Relaxed surfaces of RhLiMg4F12 (P21212)

Miller indices refer to the conventional cell with roughly a = 13.9 Å, b = 4.6 Å, c = 6.1 Å. A slab's termination, or an adsorbate's site, needn't be the most stable one. Unless it was free, the lattice is the bulk crystal's, which may come from another functional.

A (310) slab (72 F, 6 Li, 24 Mg and 6 Rh atoms), relaxed in r2SCAN:
108
Lattice="6.1191 0 0 0 19.6622 0 0 0 23.5218" pbc="T T F"
F 0.661 3.327 7.193
F 3.923 3.336 7.196
F 3.827 9.824 7.163
F 0.768 16.429 7.195
F 3.821 16.438 7.201
F 0.768 9.859 7.294
Li 2.292 3.304 8.201
F 2.296 1.227 8.25
Mg 5.307 9.813 8.35
Mg 2.294 16.418 8.335
Mg 5.355 16.435 8.319
F 5.356 18.52 8.325
F 5.351 1.294 8.369
F 2.292 5.364 8.351
F 5.366 7.733 8.356
F 2.281 7.82 8.424
Mg 2.35 9.838 8.357
F 5.367 11.863 8.445
Rh 0.762 13.124 8.434
F 2.278 14.385 8.4
F 5.367 14.385 8.385
F 2.292 18.437 8.415
Mg 0.799 0.04 8.538
Mg 3.789 0.035 8.538
Rh 5.353 3.301 8.485
F 5.356 5.307 8.475
F 2.282 11.868 8.458
Mg 0.801 6.556 8.642
Mg 3.787 6.573 8.582
Li 3.827 13.124 8.651
F 3.837 9.782 9.718
F 0.747 16.437 9.737
F 3.842 16.438 9.734
F 0.747 3.27 9.825
F 3.845 3.279 9.832
F 0.756 9.778 9.781
F 0.762 13.173 10.368
F 0.724 0.07 10.463
F 3.864 0.069 10.463
F 3.828 6.577 10.496
F 3.829 13.152 10.483
F 0.764 6.559 10.58
F 2.234 11.187 11.702
F 5.41 11.2 11.705
Mg 2.339 13.146 11.707
Mg 5.314 13.179 11.708
F 2.285 15.097 11.716
F 5.364 15.15 11.726
Mg 0.81 16.433 11.713
Mg 3.78 16.42 11.705
F 2.298 17.707 11.711
F 5.353 17.72 11.709
Li 2.296 0.031 11.761
Rh 5.353 0.031 11.761
F 2.298 2.016 11.811
F 5.353 2.003 11.813
Mg 0.81 3.29 11.809
Mg 3.78 3.303 11.817
F 2.285 4.626 11.805
F 5.364 4.573 11.795
Mg 5.314 6.545 11.814
Mg 2.339 6.577 11.815
F 2.234 8.536 11.82
F 5.41 8.523 11.817
Rh 0.757 9.862 11.761
Li 3.829 9.862 11.761
F 0.764 13.164 12.941
F 3.829 6.571 13.039
F 3.828 13.146 13.026
F 0.724 19.653 13.058
F 3.864 19.654 13.059
F 0.762 6.55 13.154
F 0.756 9.945 13.741
F 3.845 16.445 13.69
F 0.747 16.453 13.697
F 0.747 3.286 13.785
F 3.842 3.286 13.788
F 3.837 9.942 13.804
Li 3.827 6.6 14.871
Mg 0.801 13.167 14.88
Mg 3.787 13.151 14.939
Mg 0.799 0.021 14.983
Mg 3.789 0.027 14.984
F 5.356 14.417 15.047
Rh 5.353 16.422 15.037
F 2.292 1.286 15.106
F 2.278 5.339 15.122
F 5.367 5.338 15.137
Rh 0.762 6.599 15.087
F 2.282 7.855 15.064
F 5.367 7.861 15.077
F 2.281 11.904 15.098
F 5.356 1.204 15.197
Mg 2.294 3.305 15.187
Mg 5.355 3.288 15.203
Mg 2.35 9.885 15.165
Mg 5.307 9.911 15.172
F 5.366 11.99 15.165
F 2.292 14.359 15.171
F 5.351 18.429 15.152
Li 2.292 16.42 15.321
F 2.296 18.497 15.271
F 0.768 9.864 16.228
F 0.768 3.294 16.327
F 3.821 3.286 16.321
F 0.661 16.396 16.329
F 3.923 16.387 16.326
F 3.827 9.899 16.359

A (310) slab with CO added as an adsorbate (1 C, 72 F, 6 Li, 24 Mg, 1 O and 6 Rh atoms), relaxed in r2SCAN with the first 66 atoms held:
110
Lattice="6.1191 0 0 0 19.6622 0 0 0 23.5218" pbc="T T F"
F 0.661 3.327 5.943
F 3.923 3.336 5.946
F 3.827 9.824 5.913
F 0.768 16.429 5.945
F 0.768 9.859 6.044
F 3.821 16.438 5.951
F 2.296 1.227 7
Li 2.292 3.304 6.951
F 5.351 1.294 7.119
F 2.292 5.364 7.101
F 5.366 7.733 7.106
Mg 2.35 9.838 7.107
Mg 5.307 9.813 7.1
F 5.367 14.385 7.135
Mg 2.294 16.418 7.085
Mg 5.355 16.435 7.069
F 5.356 18.52 7.075
Rh 5.353 3.301 7.235
F 5.356 5.307 7.225
F 2.281 7.82 7.174
F 2.282 11.868 7.208
F 5.367 11.863 7.195
Rh 0.762 13.124 7.184
F 2.278 14.385 7.15
F 2.292 18.437 7.165
Mg 0.799 0.04 7.288
Mg 3.789 0.035 7.288
Mg 3.787 6.573 7.332
Mg 0.801 6.556 7.392
Li 3.827 13.124 7.401
F 0.756 9.778 8.531
F 3.837 9.782 8.468
F 0.747 16.437 8.487
F 3.842 16.438 8.484
F 0.747 3.27 8.575
F 3.845 3.279 8.582
F 0.762 13.173 9.118
F 0.724 0.07 9.213
F 3.864 0.069 9.213
F 3.828 6.577 9.246
F 3.829 13.152 9.233
F 0.764 6.559 9.33
Li 2.296 0.031 10.511
Rh 5.353 0.031 10.511
F 5.364 4.573 10.545
Rh 0.757 9.862 10.511
Li 3.829 9.862 10.511
F 2.234 11.187 10.452
F 5.41 11.2 10.455
Mg 2.339 13.146 10.457
Mg 5.314 13.179 10.458
F 2.285 15.097 10.466
F 5.364 15.15 10.476
Mg 0.81 16.433 10.463
Mg 3.78 16.42 10.455
F 2.298 17.707 10.461
F 5.353 17.72 10.459
F 2.298 2.016 10.561
F 5.353 2.003 10.563
Mg 0.81 3.29 10.559
Mg 3.78 3.303 10.567
F 2.285 4.626 10.555
Mg 5.314 6.545 10.564
Mg 2.339 6.577 10.565
F 2.234 8.536 10.57
F 5.41 8.523 10.567
F 0.764 13.161 11.696
F 3.865 -0.001 11.814
F 3.829 6.572 11.781
F 3.828 13.139 11.779
F 0.723 19.658 11.812
F 0.762 6.551 11.885
F 0.75 16.449 12.446
F 3.841 16.441 12.44
F 0.748 3.257 12.544
F 3.842 3.273 12.545
F 0.757 9.958 12.497
F 3.837 9.946 12.561
Li 3.828 6.599 13.577
Mg 0.801 13.171 13.631
Mg 0.799 0.012 13.734
Mg 3.79 0.022 13.737
Mg 3.788 13.152 13.691
F 2.282 5.337 13.841
F 2.282 7.852 13.79
F 5.37 7.857 13.8
F 5.355 14.412 13.798
Rh 5.352 16.419 13.786
F 2.289 1.285 13.891
Mg 2.294 3.3 13.932
Mg 5.356 3.283 13.948
F 5.366 5.336 13.853
Rh 0.763 6.596 13.92
Mg 2.348 9.885 13.909
Mg 5.31 9.912 13.916
F 2.279 11.9 13.871
F 5.369 11.985 13.933
F 2.294 14.356 13.922
F 5.351 18.429 13.901
F 5.359 1.204 13.973
F 2.297 18.494 14.017
Li 2.293 16.419 14.068
F 0.768 9.815 14.988
F 3.822 3.313 15.074
F 0.768 3.358 15.085
F 3.828 9.866 15.11
F 0.665 16.395 15.079
F 3.919 16.385 15.077
C 0.767 6.636 15.754
O 0.768 6.66 16.883
